Relaxed crystal structures

TiGeSb (P4/nmm), relaxed in r2SCAN:
{"group": "P4/nmm", "origin": 2, "cell": {"a": 3.7, "c": 8.246}, "sites": [["Ti", "2c", 0.25, 0.25, 0.247], ["Ge", "2a", 0.75, 0.25, 0], ["Sb", "2c", 0.25, 0.25, 0.6161]]}

TiGeTe (P4/nmm), relaxed in r2SCAN:
{"group": "P4/nmm", "origin": 2, "cell": {"a": 3.633, "c": 9.88}, "sites": [["Ti", "2c", 0.25, 0.25, 0.2061], ["Ge", "2a", 0.75, 0.25, 0], ["Te", "2c", 0.25, 0.25, 0.666]]}

TiSnTe (P4/nmm), relaxed in r2SCAN:
{"group": "P4/nmm", "origin": 2, "cell": {"a": 4.017, "c": 8.359}, "sites": [["Ti", "2c", 0.25, 0.25, 0.2642], ["Sn", "2a", 0.75, 0.25, 0], ["Te", "2c", 0.25, 0.25, 0.62]]}

TiSiAs (P4/nmm), relaxed in r2SCAN:
{"group": "P4/nmm", "origin": 2, "cell": {"a": 3.465, "c": 7.85}, "sites": [["Ti", "2c", 0.25, 0.25, 0.2607], ["Si", "2a", 0.75, 0.25, 0], ["As", "2c", 0.25, 0.25, 0.6158]]}

TiSiAs (P4/nmm), relaxed in PBEsol:
{"group": "P4/nmm", "origin": 2, "cell": {"a": 3.443, "c": 7.768}, "sites": [["Ti", "2c", 0.25, 0.25, 0.2607], ["Si", "2a", 0.75, 0.25, 0], ["As", "2c", 0.25, 0.25, 0.615]]}

PtTi4Te8 (P-3m1), relaxed in r2SCAN:
{"group": "P-3m1", "cell": {"a": 7.721, "c": 6.519}, "sites": [["Ti", "1a", 0, 0, 0], ["Ti", "3e", 0.5, 0, 0], ["Pt", "1b", 0, 0, 0.5], ["Te", "6i", 0.1698, 0.8302, 0.2577], ["Te", "2d", "1/3", "2/3", 0.7478]]}

PtTi4Te8 (P3m1), relaxed in r2SCAN:
{"group": "P3m1", "cell": {"a": 7.874, "c": 6.545}, "sites": [["Ti", "1a", 0, 0, 0], ["Ti", "3d", 0.4929, 0.5071, 0.063], ["Pt", "1b", "1/3", "2/3", 0.3612], ["Te", "3d", 0.1483, 0.8517, 0.2999], ["Te", "1c", "2/3", "1/3", 0.2935], ["Te", "3d", 0.8277, 0.1723, 0.7986], ["Te", "1b", "1/3", "2/3", 0.789]]}

NiTi4Te8 (P3m1), relaxed in r2SCAN:
{"group": "P3m1", "cell": {"a": 7.769, "c": 6.459}, "sites": [["Ti", "1a", 0, 0, 0.01], ["Ti", "3d", 0.4953, 0.5047, 0.0411], ["Ni", "1b", "1/3", "2/3", 0.3576], ["Te", "3d", 0.157, 0.843, 0.291], ["Te", "1c", "2/3", "1/3", 0.2849], ["Te", "3d", 0.8307, 0.1693, 0.7784], ["Te", "1b", "1/3", "2/3", 0.7673]]}

PdTi4Te8 (P3m1), relaxed in r2SCAN:
{"group": "P3m1", "cell": {"a": 7.834, "c": 6.667}, "sites": [["Ti", "1a", 0, 0, 0], ["Ti", "3d", 0.4956, 0.5044, 0.0563], ["Pd", "1b", "1/3", "2/3", 0.3882], ["Te", "3d", 0.1517, 0.8483, 0.2857], ["Te", "1c", "2/3", "1/3", 0.2907], ["Te", "3d", 0.828, 0.172, 0.7935], ["Te", "1b", "1/3", "2/3", 0.7986]]}

CuTi4Te8 (P3m1), relaxed in r2SCAN:
{"group": "P3m1", "cell": {"a": 7.74, "c": 6.785}, "sites": [["Ti", "1a", 0, 0, 0], ["Ti", "3d", 0.5019, 0.4981, 0.0267], ["Cu", "1b", "1/3", "2/3", 0.4047], ["Te", "3d", 0.1588, 0.8412, 0.2675], ["Te", "1c", "2/3", "1/3", 0.2735], ["Te", "3d", 0.8308, 0.1692, 0.773], ["Te", "1b", "1/3", "2/3", 0.7828]]}

PdTi5Te10 (Cm), relaxed in r2SCAN:
{"group": "Cm", "cell": {"a": 6.734, "b": 19.423, "c": 6.689, "beta": 90.07}, "sites": [["Ti", "2a", 0.007, 0, 0.052], ["Ti", "4b", 0.4861, 0.0979, 0.0598], ["Ti", "4b", -0.0229, 0.2025, 0.0257], ["Pd", "2a", 0.3223, 0, 0.3867], ["Te", "2a", 0.6916, 0, 0.3009], ["Te", "4b", 0.1419, 0.1115, 0.2926], ["Te", "4b", 0.6503, 0.2002, 0.2863], ["Te", "2a", 0.3263, 0, 0.7986], ["Te", "4b", 0.8186, 0.0978, 0.8005], ["Te", "4b", 0.319, 0.1969, 0.7912]]}

PdTi5Te10 (Cm), relaxed in r2SCAN:
{"group": "Cm", "cell": {"a": 6.769, "b": 19.668, "c": 6.924, "beta": 89.83}, "sites": [["Ti", "2a", -0.028, 0, 0], ["Ti", "4b", 0.4984, 0.1081, 0.0023], ["Ti", "4b", -0.006, 0.2008, 0.0073], ["Pd", "2a", 0.3261, 0, 0.1417], ["Te", "2a", 0.6901, 0, 0.2696], ["Te", "4b", 0.1503, 0.1111, 0.2629], ["Te", "4b", 0.6585, 0.2005, 0.2492], ["Te", "2a", 0.3273, 0, 0.7631], ["Te", "4b", 0.8268, 0.1016, 0.768], ["Te", "4b", 0.3262, 0.2015, 0.7648]]}

CuTi5Te10 (Cm), relaxed in r2SCAN:
{"group": "Cm", "cell": {"a": 6.672, "b": 19.287, "c": 6.81, "beta": 90.16}, "sites": [["Ti", "2a", -0.002, 0, 0.027], ["Ti", "4b", 0.4942, 0.1014, 0.0282], ["Ti", "4b", -0.0199, 0.2026, 0.0122], ["Cu", "2a", 0.3195, 0, 0.4055], ["Te", "2a", 0.6738, 0, 0.2746], ["Te", "4b", 0.151, 0.1065, 0.2696], ["Te", "4b", 0.6543, 0.2008, 0.2679], ["Te", "2a", 0.326, 0, 0.783], ["Te", "4b", 0.8223, 0.099, 0.7777], ["Te", "4b", 0.3203, 0.1984, 0.7727]]}

PdTi4Te8 (P-3m1), relaxed in r2SCAN:
{"group": "P-3m1", "cell": {"a": 7.703, "c": 6.623}, "sites": [["Ti", "1a", 0, 0, 0], ["Ti", "3e", 0.5, 0, 0], ["Pd", "1b", 0, 0, 0.5], ["Te", "6i", 0.1693, 0.8307, 0.2531], ["Te", "2d", "1/3", "2/3", 0.749]]}

PdTi4Te8 (C2/m), relaxed in r2SCAN:
{"group": "C2/m", "cell": {"a": 13.341, "b": 7.752, "c": 9.393, "beta": 135.85}, "sites": [["Pd", "2a", 0, 0, 0], ["Ti", "4i", 0.2435, 0, 0.4955], ["Ti", "4h", 0, 0.2352, 0.5], ["Te", "4i", 0.2968, 0, 0.2572], ["Te", "8j", 0.0371, 0.2552, 0.2455], ["Te", "4i", 0.784, 0, 0.2378]]}

PdTi4Te8 (P-3m1), relaxed in r2SCAN:
{"group": "P-3m1", "cell": {"a": 7.909, "c": 6.426}, "sites": [["Pd", "1a", 0, 0, 0], ["Ti", "3e", 0.5, 0, 0], ["Ti", "1b", 0, 0, 0.5], ["Te", "6i", 0.1665, 0.8335, 0.2476], ["Te", "2d", "1/3", "2/3", 0.7467]]}
